Relaxed point defects in GaAlAsP (R3m)

Each is one defect in a periodic cell, named by the atoms that it adds and removes. Nearby atoms may have rearranged, and its site needn't be the most stable one. Unless it was free, the lattice is the bulk crystal's, which may come from another functional.

Co in place of one Al atom (Al11As12CoGa12P12, atomic moments summing to 1.8 μB), loosely relaxed in r2SCAN:
48
Lattice="-7.875 2.2733 -6.4316 -1.9688 -7.9566 -6.4316 -9.8438 1.1367 6.4316" pbc="T T T"
Al -9.839 -3.401 -9.735
As -7.897 -4.564 -8.858
As -11.817 -4.537 -8.886
Ga -15.752 -4.537 -6.467
Ga -11.805 -4.558 -6.422
Ga -7.907 -4.574 -6.377
Ga -3.944 -4.547 -6.429
Ga -13.779 -1.14 -6.408
Ga -9.843 -1.138 -6.424
Ga -5.91 -1.145 -6.428
P -13.795 -5.678 -5.698
P -5.911 -5.692 -5.658
P -15.757 -2.281 -5.659
P -11.809 -2.276 -5.664
P -7.882 -2.285 -5.659
P -9.819 1.148 -5.701
P -9.892 -5.716 -5.584
Co -9.85 -5.69 -3.36
Al -13.759 -5.665 -3.331
Al -5.934 -5.69 -3.284
Al -15.761 -2.283 -3.282
Al -11.781 -2.279 -3.29
Al -7.891 -2.304 -3.285
Al -3.93 -2.274 -3.305
Al -9.815 1.15 -3.315
Al -5.894 1.129 -3.305
Al -13.768 1.161 -3.291
As -7.98 -6.778 -2.492
As -9.857 -3.527 -2.489
As -13.778 -3.402 -2.455
As -1.953 -3.392 -2.454
As -15.739 -0.007 -2.454
As -11.792 0.008 -2.473
As -7.867 -0.018 -2.456
As -3.913 -0.002 -2.456
As -5.905 -3.415 -2.439
Ga -11.776 -6.799 -0.031
Ga -9.834 -3.421 -0.032
Ga -11.801 0.004 -0.015
Ga -7.877 0.006 0.008
Ga -3.937 -0.004 0.006
P -9.842 -1.155 0.734
P -11.808 -4.541 0.753
P -13.778 -1.135 0.757
P -5.904 -1.138 0.766
P -15.742 2.274 0.751
Al -9.812 -1.129 3.101
As -9.77 1.179 3.901

Co in place of one Al atom (Al11As12CoGa12P12, charge +2), relaxed in r2SCAN:
48
Lattice="-7.875 2.2733 -6.4316 -1.9688 -7.9566 -6.4316 -9.8438 1.1367 6.4316" pbc="T T T"
Ga -9.831 -5.68 -12.836
Al -9.85 -3.39 -9.721
As -7.91 -4.57 -8.872
As -11.839 -4.541 -8.871
Ga -15.799 -4.52 -6.423
Ga -11.821 -4.523 -6.4
Ga -7.857 -4.536 -6.402
Ga -3.938 -4.542 -6.427
Ga -13.771 -1.134 -6.397
Ga -9.832 -1.13 -6.426
Ga -5.898 -1.146 -6.429
P -13.798 -5.68 -5.73
P -5.901 -5.686 -5.672
P -15.747 -2.277 -5.658
P -11.795 -2.263 -5.667
P -7.871 -2.27 -5.671
P -9.829 1.142 -5.687
P -9.833 -5.679 -5.566
Co -9.903 -5.72 -3.391
Al -13.773 -5.639 -3.352
Al -5.933 -5.64 -3.306
Al -15.764 -2.287 -3.27
Al -11.804 -2.291 -3.308
Al -7.847 -2.322 -3.306
Al -3.913 -2.264 -3.318
Al -13.79 1.146 -3.308
Al -9.822 1.146 -3.301
Al -5.888 1.115 -3.289
As -8.057 -6.705 -2.521
As -9.829 -3.627 -2.522
As -13.778 -3.405 -2.452
As -15.74 -0.008 -2.453
As -11.799 0.005 -2.47
As -3.896 -0.007 -2.451
As -5.885 -3.401 -2.421
As -1.951 -3.377 -2.45
As -7.881 -0.029 -2.437
Ga -9.841 -3.47 0.009
Ga -11.816 -0.004 -0.025
Ga -7.858 -0.025 0.034
Ga -3.923 0.004 0.005
P -9.849 -1.158 0.702
P -11.82 -4.554 0.754
P -13.778 -1.138 0.751
P -5.885 -1.132 0.765
P -15.758 2.264 0.754
Al -9.798 -1.161 3.08
As -9.735 1.192 3.919

Co in place of one Al atom (Al11As12CoGa12P12, charge -2, atomic moments summing to 1.8 μB), loosely relaxed in r2SCAN:
48
Lattice="-7.875 2.2733 -6.4316 -1.9688 -7.9566 -6.4316 -9.8438 1.1367 6.4316" pbc="T T T"
Al -9.844 -3.418 -9.752
As -11.802 -4.55 -8.884
As -7.879 -4.553 -8.885
Ga -15.732 -4.572 -6.488
Ga -11.746 -4.593 -6.401
Ga -7.952 -4.595 -6.401
Ga -3.943 -4.558 -6.44
Ga -9.856 -1.15 -6.429
Ga -5.917 -1.14 -6.439
P -13.768 -5.684 -5.661
P -5.916 -5.688 -5.673
P -15.76 -2.286 -5.687
P -11.82 -2.284 -5.667
P -7.879 -2.286 -5.672
P -9.841 1.133 -5.684
P -9.852 -5.689 -5.485
Al -13.729 -5.722 -3.285
Al -5.929 -5.727 -3.293
Co -9.755 -5.631 -3.285
Al -15.757 -2.281 -3.317
Al -11.784 -2.281 -3.288
Al -7.918 -2.277 -3.292
Al -3.95 -2.285 -3.302
Al -9.839 1.135 -3.311
Al -5.909 1.134 -3.321
Al -13.77 1.159 -3.288
As -7.917 -6.818 -2.492
As -13.784 -3.417 -2.47
As -9.858 -3.448 -2.486
As -5.92 -3.423 -2.468
As -1.966 -3.413 -2.462
As -15.754 -0.004 -2.469
As -11.809 -0.003 -2.46
As -7.868 0.005 -2.454
As -3.935 -0.003 -2.462
Ga -9.849 -3.389 -0.051
Ga -5.913 -3.417 -0.003
Ga -11.798 0.005 0.003
Ga -3.951 -0.012 0.003
Ga -7.881 0.08 0.029
P -11.809 -4.552 0.747
P -15.752 2.276 0.747
P -13.783 -1.14 0.758
P -9.834 -1.13 0.769
P -5.92 -1.14 0.764
Al -9.847 -1.077 3.145
As -9.719 1.204 3.901
Ga -9.848 1.133 6.338

Co in place of one Al atom (Al11As12CoGa12P12, charge -4), relaxed in r2SCAN:
48
Lattice="-7.875 2.2733 -6.4316 -1.9688 -7.9566 -6.4316 -9.8438 1.1367 6.4316" pbc="T T T"
Al -9.856 -3.407 -9.784
As -11.815 -4.53 -8.913
As -7.871 -4.526 -8.934
Ga -15.712 -4.566 -6.535
Ga -11.719 -4.621 -6.399
Ga -8.001 -4.603 -6.419
Ga -3.961 -4.558 -6.439
Ga -9.892 -1.158 -6.423
Ga -5.945 -1.127 -6.437
P -5.946 -5.68 -5.674
P -15.767 -2.27 -5.707
P -11.837 -2.303 -5.658
P -7.907 -2.286 -5.673
P -9.906 1.116 -5.661
P -13.758 -5.675 -5.643
P -9.847 -5.667 -5.409
Al -15.75 -2.258 -3.351
Al -5.922 1.15 -3.35
Al -13.71 -5.727 -3.27
Co -9.839 -5.665 -3.34
Al -5.978 -5.73 -3.289
Al -11.746 -2.31 -3.269
Al -7.965 -2.287 -3.288
Al -3.97 -2.277 -3.301
Al -9.869 1.139 -3.303
Al -13.791 1.234 -3.269
As -8.021 -6.729 -2.52
As -9.849 -3.559 -2.521
As -13.787 -3.407 -2.476
As -5.935 -3.411 -2.475
As -1.979 -3.404 -2.469
As -15.762 0.016 -2.474
As -11.836 0 -2.453
As -7.874 0.015 -2.484
As -3.953 0.011 -2.466
Ga -9.853 -3.347 -0.105
Ga -5.917 -3.399 0.001
Ga -11.807 0.013 0.015
Ga -3.992 -0.007 0.011
Ga -7.906 0.144 0.033
P -11.812 -4.538 0.727
P -15.755 2.295 0.73
P -13.8 -1.129 0.762
P -9.833 -1.101 0.789
P -5.958 -1.115 0.773
Al -9.855 -1.031 3.161
As -9.696 1.237 3.926
Ga -9.894 1.121 6.346

Co in place of one Al atom (Al11As12CoGa12P12, charge -3, atomic moments summing to 1.3 μB), loosely relaxed in r2SCAN:
48
Lattice="-7.875 2.2733 -6.4316 -1.9688 -7.9566 -6.4316 -9.8438 1.1367 6.4316" pbc="T T T"
Al -9.836 -3.418 -9.764
As -11.801 -4.541 -8.9
As -7.852 -4.537 -8.926
Ga -15.724 -4.585 -6.488
Ga -11.719 -4.602 -6.404
Ga -7.971 -4.605 -6.43
Ga -3.941 -4.567 -6.428
Ga -9.866 -1.165 -6.426
Ga -13.779 -1.142 -6.421
Ga -5.922 -1.139 -6.427
P -5.934 -5.682 -5.678
P -15.761 -2.284 -5.7
P -11.814 -2.3 -5.662
P -7.887 -2.301 -5.678
P -9.895 1.108 -5.671
P -13.745 -5.677 -5.648
P -9.831 -5.678 -5.486
Al -13.714 -5.73 -3.274
Co -9.782 -5.653 -3.338
Al -5.949 -5.733 -3.299
Al -15.734 -2.266 -3.34
Al -11.758 -2.291 -3.276
Al -7.935 -2.29 -3.299
Al -3.948 -2.283 -3.298
Al -9.857 1.128 -3.306
Al -5.907 1.141 -3.333
Al -13.766 1.188 -3.278
As -7.939 -6.794 -2.48
As -9.85 -3.483 -2.483
As -13.772 -3.416 -2.465
As -5.919 -3.421 -2.466
As -1.964 -3.414 -2.464
As -15.748 0.008 -2.464
As -7.864 0.003 -2.467
As -3.938 0.001 -2.462
As -11.819 -0.007 -2.446
Ga -9.859 -3.379 -0.06
Ga -11.792 0.008 0.015
Ga -3.974 -0.011 0.008
Ga -7.876 0.104 0.029
P -11.798 -4.557 0.74
P -15.747 2.283 0.74
P -13.775 -1.137 0.761
P -9.819 -1.117 0.78
P -5.931 -1.131 0.769
Al -9.845 -1.06 3.156
As -9.712 1.21 3.938
Ga -9.871 1.115 6.361

Co in place of one Al atom (Al11As12CoGa12P12, charge -1, atomic moments summing to 2.5 μB), loosely relaxed in r2SCAN:
48
Lattice="-7.875 2.2733 -6.4316 -1.9688 -7.9566 -6.4316 -9.8438 1.1367 6.4316" pbc="T T T"
Al -9.843 -3.415 -9.743
As -7.875 -4.551 -8.887
As -11.812 -4.547 -8.885
Ga -15.743 -4.546 -6.476
Ga -11.782 -4.566 -6.418
Ga -7.906 -4.57 -6.418
Ga -3.937 -4.554 -6.435
Ga -13.782 -1.141 -6.427
Ga -9.843 -1.144 -6.424
Ga -5.909 -1.138 -6.434
P -13.778 -5.68 -5.675
P -5.907 -5.681 -5.665
P -15.752 -2.277 -5.672
P -11.811 -2.276 -5.665
P -7.871 -2.282 -5.665
P -9.838 1.136 -5.677
P -9.843 -5.687 -5.6
Al -13.761 -5.699 -3.3
Co -9.856 -5.694 -3.349
Al -5.93 -5.7 -3.288
Al -15.747 -2.275 -3.305
Al -11.779 -2.284 -3.288
Al -7.898 -2.291 -3.288
Al -3.934 -2.276 -3.302
Al -9.839 1.136 -3.303
Al -5.907 1.133 -3.313
Al -13.772 1.165 -3.287
As -7.941 -6.781 -2.49
As -9.84 -3.492 -2.491
As -13.775 -3.412 -2.462
As -5.901 -3.411 -2.456
As -1.964 -3.414 -2.454
As -15.746 0 -2.461
As -11.807 0 -2.454
As -7.872 -0.005 -2.454
As -3.935 0 -2.454
Ga -9.838 -3.407 -0.045
Ga -11.801 0.004 0.002
Ga -7.873 0.029 0.013
Ga -3.941 -0.001 0.008
P -11.805 -4.548 0.752
P -13.778 -1.138 0.76
P -9.837 -1.14 0.757
P -5.905 -1.138 0.767
P -15.747 2.277 0.751
Al -9.843 -1.116 3.132
As -9.79 1.165 3.941
Ga -9.842 1.136 6.39

Co in place of one Al atom (Al11As12CoGa12P12, charge +1, atomic moments summing to 1 μB), loosely relaxed in r2SCAN:
48
Lattice="-7.875 2.2733 -6.4316 -1.9688 -7.9566 -6.4316 -9.8438 1.1367 6.4316" pbc="T T T"
Al -9.846 -3.388 -9.729
As -7.911 -4.575 -8.873
As -11.825 -4.535 -8.868
Ga -15.779 -4.546 -6.468
Ga -19.661 -4.538 -6.431
Ga -11.798 -4.536 -6.391
Ga -7.867 -4.549 -6.397
Ga -13.786 -1.147 -6.435
Ga -9.835 -1.13 -6.434
P -13.788 -5.678 -5.71
P -5.9 -5.696 -5.676
P -15.764 -2.29 -5.692
P -11.808 -2.255 -5.68
P -7.875 -2.273 -5.675
P -9.818 1.146 -5.69
P -9.834 -5.687 -5.55
Co -9.847 -5.692 -3.351
Al -5.943 -5.691 -3.309
Al -13.749 -5.643 -3.337
Al -15.778 -2.297 -3.302
Al -7.894 -2.316 -3.308
Al -3.931 -2.277 -3.318
Al -11.823 -2.248 -3.314
Al -13.758 1.103 -3.315
Al -5.882 1.113 -3.3
Al -9.802 1.153 -3.304
As -8.017 -6.821 -2.552
As -9.91 -3.544 -2.547
As -13.79 -3.393 -2.461
As -5.916 -3.424 -2.456
As -1.947 -3.375 -2.46
As -15.734 -0.027 -2.463
As -11.778 0.013 -2.465
As -3.891 -0.01 -2.461
As -7.864 -0.029 -2.439
Ga -13.785 -3.408 -0.004
Ga -9.852 -3.444 -0.03
Ga -15.743 -0.014 -0.007
Ga -11.801 0.001 -0.015
Ga -7.852 -0.004 0.038
Ga -3.923 -0.007 -0.004
P -11.817 -4.549 0.748
P -9.837 -1.154 0.722
P -13.774 -1.138 0.748
P -15.748 2.261 0.746
P -5.884 -1.153 0.751
Al -9.787 -1.137 3.095
As -9.731 1.197 3.915

Au in place of one Al atom (Al11As12AuGa12P12, atomic moments summing to 1.2 μB), loosely relaxed in r2SCAN:
48
Lattice="-7.875 2.2733 -6.4316 -1.9688 -7.9566 -6.4316 -9.8438 1.1367 6.4316" pbc="T T T"
Ga -9.833 -5.679 -12.828
Al -9.841 -3.395 -9.73
As -7.88 -4.553 -8.906
As -11.81 -4.538 -8.897
Ga -15.745 -4.563 -6.443
Ga -11.801 -4.541 -6.431
Ga -7.873 -4.549 -6.444
Ga -3.942 -4.546 -6.432
Ga -9.844 -1.138 -6.424
Ga -5.904 -1.143 -6.434
P -13.763 -5.682 -5.668
P -9.835 -5.686 -5.731
P -5.909 -5.686 -5.681
P -15.76 -2.283 -5.697
P -11.816 -2.267 -5.674
P -7.874 -2.281 -5.681
P -9.841 1.135 -5.668
Al -13.767 -5.664 -3.299
Au -9.789 -5.653 -3.336
Al -5.926 -5.703 -3.311
Al -15.759 -2.283 -3.323
Al -7.901 -2.289 -3.311
Al -3.947 -2.284 -3.302
Al -11.841 -2.234 -3.304
Al -13.759 1.086 -3.306
Al -9.832 1.139 -3.295
Al -5.889 1.126 -3.299
As -7.837 -6.926 -2.461
As -13.793 -3.397 -2.456
As -5.927 -3.426 -2.467
As -9.914 -3.329 -2.455
As -15.743 -0.022 -2.458
As -7.863 -0.011 -2.467
As -1.967 -3.395 -2.447
As -11.794 0.008 -2.439
As -3.922 -0.013 -2.449
Ga -9.853 -3.4 -0.008
Ga -5.911 -3.418 -0.014
Ga -11.806 0.001 0.012
Ga -7.859 -0.002 -0.002
Ga -3.937 -0.004 0.006
P -11.814 -4.539 0.763
P -5.899 -1.15 0.756
P -13.782 -1.139 0.764
P -9.831 -1.125 0.764
P -15.742 2.266 0.763
Al -9.818 -1.136 3.132
As -9.869 1.121 4.014

Au in place of one Al atom (Al11As12AuGa12P12, charge +2), relaxed in r2SCAN:
48
Lattice="-7.875 2.2733 -6.4316 -1.9688 -7.9566 -6.4316 -9.8438 1.1367 6.4316" pbc="T T T"
Ga -9.835 -5.662 -12.774
Al -9.862 -3.355 -9.719
As -7.93 -4.562 -8.908
As -11.846 -4.513 -8.884
Ga -15.779 -4.558 -6.435
Ga -11.812 -4.505 -6.407
Ga -7.846 -4.517 -6.445
Ga -3.96 -4.522 -6.431
Ga -9.854 -1.115 -6.424
Ga -5.912 -1.142 -6.436
P -13.777 -5.671 -5.689
P -9.819 -5.656 -5.713
P -5.917 -5.686 -5.696
P -15.794 -2.284 -5.722
P -7.894 -2.262 -5.697
P -11.842 -2.235 -5.696
P -9.847 1.149 -5.667
Au -9.814 -5.651 -3.313
Al -5.96 -5.686 -3.332
Al -13.77 -5.616 -3.315
Al -15.801 -2.29 -3.33
Al -7.919 -2.295 -3.332
Al -3.959 -2.27 -3.312
Al -11.91 -2.18 -3.334
Al -13.762 1.027 -3.339
Al -5.881 1.118 -3.288
Al -9.818 1.168 -3.287
As -7.905 -6.977 -2.508
As -13.828 -3.373 -2.455
As -5.959 -3.425 -2.48
As -10.007 -3.336 -2.505
As -15.755 -0.038 -2.459
As -7.877 -0.022 -2.455
As -1.977 -3.355 -2.443
As -11.788 0.03 -2.435
As -3.908 -0.01 -2.444
Ga -9.882 -3.407 -0.001
Ga -5.94 -3.414 -0.037
Ga -11.818 0.01 0.015
Ga -7.853 0.003 0.02
Ga -3.935 0.001 0.007
P -5.902 -1.157 0.731
P -9.842 -1.117 0.744
P -11.844 -4.522 0.759
P -13.795 -1.125 0.755
P -15.758 2.259 0.759
Al -9.793 -1.136 3.117
As -9.866 1.141 4.035

Au in place of one Al atom (Al11As12AuGa12P12, charge -2), loosely relaxed in r2SCAN:
48
Lattice="-7.875 2.2733 -6.4316 -1.9688 -7.9566 -6.4316 -9.8438 1.1367 6.4316" pbc="T T T"
Al -9.856 -3.413 -9.756
As -11.824 -4.538 -8.932
As -7.857 -4.521 -8.946
Ga -15.717 -4.558 -6.451
Ga -11.798 -4.56 -6.467
Ga -7.926 -4.562 -6.489
Ga -3.954 -4.551 -6.433
Ga -9.87 -1.147 -6.429
Ga -5.931 -1.127 -6.433
P -9.855 -5.671 -5.775
P -5.943 -5.672 -5.686
P -15.755 -2.263 -5.685
P -11.831 -2.283 -5.663
P -7.893 -2.29 -5.682
P -9.888 1.124 -5.656
P -13.76 -5.682 -5.636
Au -9.832 -5.653 -3.441
Al -13.767 -5.721 -3.261
Al -5.946 -5.705 -3.306
Al -11.789 -2.285 -3.276
Al -7.926 -2.273 -3.303
Al -3.967 -2.276 -3.299
Al -15.732 -2.249 -3.33
Al -9.888 1.127 -3.296
Al -13.791 1.187 -3.276
Al -5.927 1.151 -3.324
As -13.788 -3.414 -2.459
As -5.931 -3.411 -2.471
As -1.997 -3.421 -2.46
As -15.767 0.017 -2.459
As -7.886 0.011 -2.501
As -3.975 0.002 -2.458
As -7.85 -6.83 -2.421
As -9.854 -3.356 -2.419
As -11.849 -0.006 -2.444
Ga -9.847 -3.353 -0.018
Ga -5.917 -3.398 -0.005
Ga -11.817 0.01 0.012
Ga -7.895 0.047 -0.036
Ga -3.971 0.001 0.004
Ga -0.04 -0.005 -0.008
P -11.815 -4.531 0.752
P -13.8 -1.133 0.764
P -9.843 -1.097 0.798
P -5.94 -1.12 0.768
P -15.757 2.287 0.752
Al -9.878 -1.082 3.171
As -9.869 1.138 4.029

Au in place of one Al atom (Al11As12AuGa12P12, charge -1, atomic moments summing to 0.6 μB), relaxed in r2SCAN:
48
Lattice="-7.875 2.2733 -6.4316 -1.9688 -7.9566 -6.4316 -9.8438 1.1367 6.4316" pbc="T T T"
Ga -9.834 -5.683 -12.822
Al -9.853 -3.404 -9.735
As -7.876 -4.554 -8.928
As -11.84 -4.533 -8.926
Ga -11.803 -4.557 -6.472
Ga -7.917 -4.577 -6.476
Ga -15.718 -4.575 -6.419
Ga -3.953 -4.553 -6.422
Ga -5.918 -1.15 -6.423
Ga -13.783 -1.143 -6.427
Ga -9.85 -1.148 -6.419
P -9.874 -5.707 -5.791
P -5.939 -5.687 -5.681
P -15.749 -2.282 -5.675
P -11.815 -2.286 -5.665
P -7.888 -2.31 -5.681
P -9.851 1.126 -5.659
P -13.75 -5.689 -5.642
Au -9.795 -5.668 -3.438
Al -13.739 -5.681 -3.281
Al -5.966 -5.712 -3.308
Al -15.748 -2.279 -3.317
Al -11.798 -2.273 -3.283
Al -7.924 -2.322 -3.308
Al -3.949 -2.288 -3.292
Al -13.765 1.135 -3.283
Al -9.845 1.129 -3.292
Al -5.899 1.115 -3.302
As -5.926 -3.429 -2.459
As -7.871 -0.042 -2.497
As -7.871 -6.889 -2.395
As -13.785 -3.403 -2.446
As -9.894 -3.388 -2.397
As -1.963 -3.401 -2.447
As -15.74 -0.017 -2.447
As -11.808 -0.007 -2.442
As -3.92 -0.011 -2.446
Ga -9.846 -3.383 0.011
Ga -11.803 -0.001 0.016
Ga -7.876 0.005 -0.044
Ga -3.945 -0.01 0.014
P -11.818 -4.536 0.773
P -13.785 -1.14 0.773
P -9.828 -1.121 0.786
P -5.916 -1.139 0.767
P -15.738 2.258 0.775
Al -9.814 -1.114 3.148
As -9.84 1.129 4.046

Au in place of one Al atom (Al11As12AuGa12P12, charge +1, atomic moments summing to 0.6 μB), relaxed in r2SCAN:
48
Lattice="-7.875 2.2733 -6.4316 -1.9688 -7.9566 -6.4316 -9.8438 1.1367 6.4316" pbc="T T T"
Ga -9.812 -5.666 -12.789
Al -9.846 -3.375 -9.724
As -7.903 -4.567 -8.908
As -11.835 -4.523 -8.897
Ga -7.87 -4.55 -6.451
Ga -15.749 -4.563 -6.43
Ga -11.804 -4.528 -6.436
Ga -3.948 -4.542 -6.428
Ga -5.904 -1.151 -6.431
Ga -9.837 -1.13 -6.419
P -13.763 -5.679 -5.679
P -9.85 -5.696 -5.743
P -5.919 -5.689 -5.687
P -15.767 -2.287 -5.694
P -11.815 -2.26 -5.682
P -7.881 -2.29 -5.689
P -9.832 1.141 -5.671
Au -9.804 -5.658 -3.343
Al -5.947 -5.694 -3.325
Al -13.749 -5.631 -3.316
Al -15.772 -2.291 -3.317
Al -7.9 -2.317 -3.327
Al -3.939 -2.279 -3.307
Al -11.854 -2.212 -3.315
Al -13.747 1.063 -3.319
Al -5.874 1.111 -3.296
Al -9.808 1.152 -3.294
As -7.882 -6.951 -2.456
As -5.93 -3.431 -2.459
As -15.735 -0.033 -2.453
As -7.863 -0.044 -2.472
As -13.797 -3.384 -2.45
As -9.958 -3.355 -2.445
As -1.956 -3.37 -2.44
As -11.776 0.018 -2.441
As -3.896 -0.015 -2.443
Ga -9.854 -3.4 0.011
Ga -5.913 -3.42 -0.005
Ga -11.804 0.003 0.014
Ga -7.849 -0.012 -0.012
Ga -3.926 -0.004 0.01
P -5.892 -1.153 0.747
P -11.821 -4.528 0.769
P -13.782 -1.139 0.761
P -9.827 -1.122 0.756
P -15.738 2.254 0.767
Al -9.781 -1.133 3.118
As -9.853 1.135 4.039

Pd in place of one Al atom (Al11As12Ga12P12Pd, charge -1, atomic moments summing to 1.3 μB), relaxed in r2SCAN:
48
Lattice="-7.875 2.2733 -6.4316 -1.9688 -7.9566 -6.4316 -9.8438 1.1367 6.4316" pbc="T T T"
Al -9.842 -3.402 -9.736
As -7.879 -4.554 -8.898
As -11.807 -4.54 -8.889
Ga -15.736 -4.572 -6.472
Ga -11.775 -4.559 -6.416
Ga -7.904 -4.572 -6.427
Ga -3.943 -4.551 -6.436
Ga -9.849 -1.142 -6.425
Ga -5.91 -1.145 -6.437
P -13.76 -5.682 -5.662
P -5.912 -5.688 -5.676
P -15.766 -2.286 -5.702
P -11.82 -2.27 -5.669
P -7.878 -2.287 -5.678
P -9.839 1.137 -5.673
P -9.841 -5.692 -5.633
Al -13.748 -5.683 -3.292
Al -5.935 -5.722 -3.302
Pd -9.771 -5.64 -3.315
Al -15.763 -2.284 -3.329
Al -7.92 -2.29 -3.303
Al -3.951 -2.286 -3.299
Al -11.825 -2.241 -3.295
Al -13.758 1.105 -3.298
Al -9.833 1.139 -3.298
Al -5.896 1.128 -3.307
As -7.865 -6.906 -2.478
As -13.794 -3.4 -2.463
As -9.912 -3.359 -2.47
As -5.93 -3.429 -2.473
As -1.964 -3.397 -2.453
As -15.746 -0.02 -2.463
As -7.863 -0.008 -2.463
As -3.923 -0.008 -2.454
As -11.797 0.007 -2.443
Ga -11.803 -6.816 -0.013
Ga -9.855 -3.387 -0.035
Ga -5.915 -3.421 -0.016
Ga -11.802 0.003 0.011
Ga -7.863 0.029 0.008
Ga -3.943 -0.009 0.005
P -11.81 -4.54 0.76
P -5.905 -1.152 0.76
P -13.782 -1.14 0.764
P -9.828 -1.122 0.771
P -15.743 2.269 0.758
Al -9.824 -1.106 3.14
As -9.803 1.162 3.972

Pd in place of one Al atom (Al11As12Ga12P12Pd, charge +1, atomic moments summing to 1.2 μB), relaxed in r2SCAN:
48
Lattice="-7.875 2.2733 -6.4316 -1.9688 -7.9566 -6.4316 -9.8438 1.1367 6.4316" pbc="T T T"
Al -9.851 -3.39 -9.73
As -7.905 -4.569 -8.892
As -11.842 -4.532 -8.906
Ga -7.891 -4.562 -6.428
Ga -19.656 -4.53 -6.408
Ga -15.758 -4.537 -6.403
Ga -11.835 -4.527 -6.449
Ga -3.946 -4.544 -6.425
Ga -13.774 -1.137 -6.399
Ga -9.835 -1.134 -6.421
Ga -5.905 -1.148 -6.427
P -13.782 -5.681 -5.693
P -9.894 -5.713 -5.741
P -5.921 -5.683 -5.678
P -11.801 -2.27 -5.667
P -7.877 -2.294 -5.681
P -9.824 1.145 -5.69
P -15.751 -2.278 -5.65
Pd -9.85 -5.689 -3.415
Al -5.937 -5.653 -3.314
Al -13.768 -5.642 -3.327
Al -15.76 -2.284 -3.277
Al -11.804 -2.269 -3.296
Al -7.858 -2.322 -3.317
Al -3.921 -2.269 -3.308
Al -13.77 1.134 -3.297
Al -9.822 1.146 -3.307
Al -5.888 1.114 -3.3
As -11.793 0.007 -2.461
As -7.874 -0.04 -2.476
As -7.92 -6.818 -2.432
As -9.858 -3.454 -2.431
As -13.78 -3.395 -2.446
As -5.893 -3.407 -2.428
As -1.955 -3.386 -2.444
As -15.734 -0.013 -2.447
As -3.907 -0.007 -2.446
Ga -9.838 -3.426 0.03
Ga -11.807 0 -0.008
Ga -7.867 -0.031 -0.019
Ga -3.93 0 0.009
P -9.839 -1.142 0.738
P -11.817 -4.541 0.762
P -13.779 -1.137 0.759
P -5.897 -1.134 0.763
P -15.745 2.264 0.761
Al -9.798 -1.152 3.103
As -9.821 1.146 3.958

Pd in place of one Al atom (Al11As12Ga12P12Pd, charge +3), relaxed in r2SCAN:
48
Lattice="-7.875 2.2733 -6.4316 -1.9688 -7.9566 -6.4316 -9.8438 1.1367 6.4316" pbc="T T T"
Ga -9.845 -5.692 -12.779
Al -9.857 -3.387 -9.727
As -7.909 -4.569 -8.912
As -11.857 -4.541 -8.891
Ga -7.826 -4.522 -6.45
Ga -15.797 -4.52 -6.366
Ga -11.848 -4.502 -6.425
Ga -13.764 -1.128 -6.389
Ga -9.83 -1.131 -6.419
P -9.824 -5.669 -5.752
P -13.791 -5.683 -5.722
P -5.895 -5.677 -5.693
P -15.738 -2.272 -5.651
P -11.793 -2.26 -5.668
P -7.863 -2.271 -5.694
P -9.847 1.134 -5.672
Pd -9.931 -5.734 -3.439
Al -13.796 -5.631 -3.339
Al -5.926 -5.606 -3.33
Al -15.748 -2.281 -3.267
Al -11.808 -2.279 -3.308
Al -7.812 -2.327 -3.333
Al -3.905 -2.26 -3.323
Al -13.783 1.137 -3.308
Al -9.837 1.14 -3.291
Al -5.886 1.109 -3.292
As -7.962 -6.747 -2.455
As -9.814 -3.518 -2.462
As -13.773 -3.402 -2.451
As -15.732 -0.011 -2.452
As -11.804 0.002 -2.452
As -7.891 -0.039 -2.459
As -5.871 -3.391 -2.414
As -1.966 -3.388 -2.437
As -3.911 -0.016 -2.439
Ga -13.773 -3.397 0.002
Ga -7.852 -0.053 0.008
Ga -15.734 -0.007 -0.001
Ga -11.817 -0.006 -0.011
Ga -3.924 0.008 0.011
Ga -9.837 -3.469 0.059
P -9.845 -1.15 0.71
P -11.825 -4.555 0.753
P -13.778 -1.137 0.75
P -5.884 -1.128 0.763
P -15.76 2.257 0.758
Al -9.801 -1.194 3.092
As -9.856 1.116 3.999

Pd in place of one Al atom (Al11As12Ga12P12Pd, charge -3), relaxed in r2SCAN:
48
Lattice="-7.875 2.2733 -6.4316 -1.9688 -7.9566 -6.4316 -9.8438 1.1367 6.4316" pbc="T T T"
Al -9.857 -3.415 -9.767
As -7.855 -4.519 -8.953
As -11.823 -4.536 -8.934
Ga -15.702 -4.567 -6.484
Ga -11.761 -4.59 -6.452
Ga -7.955 -4.575 -6.479
Ga -3.957 -4.556 -6.436
Ga -9.882 -1.155 -6.426
Ga -5.935 -1.127 -6.434
P -9.845 -5.666 -5.67
P -5.948 -5.674 -5.686
P -15.754 -2.265 -5.695
P -11.832 -2.299 -5.659
P -7.899 -2.29 -5.683
P -9.9 1.116 -5.651
P -13.752 -5.682 -5.627
Pd -9.843 -5.652 -3.419
Al -13.743 -5.732 -3.253
Al -5.964 -5.719 -3.301
Al -11.763 -2.299 -3.267
Al -7.943 -2.28 -3.299
Al -3.97 -2.278 -3.298
Al -15.73 -2.246 -3.342
Al -9.889 1.125 -3.292
Al -13.79 1.216 -3.266
Al -5.928 1.152 -3.337
As -13.786 -3.412 -2.465
As -5.933 -3.412 -2.471
As -1.994 -3.421 -2.463
As -15.766 0.02 -2.462
As -7.881 0.011 -2.503
As -3.975 0.004 -2.461
As -7.908 -6.792 -2.45
As -9.846 -3.416 -2.443
As -11.854 -0.009 -2.445
Ga -5.912 -3.397 -0.001
Ga -9.847 -3.34 -0.048
Ga -11.81 0.013 0.013
Ga -3.98 -0.003 0.007
Ga -0.05 -0.012 -0.033
Ga -7.9 0.091 -0.02
P -11.814 -4.532 0.745
P -15.754 2.29 0.743
P -13.798 -1.133 0.765
P -9.838 -1.092 0.804
P -5.95 -1.114 0.771
Al -9.876 -1.057 3.177
As -9.815 1.168 4.009
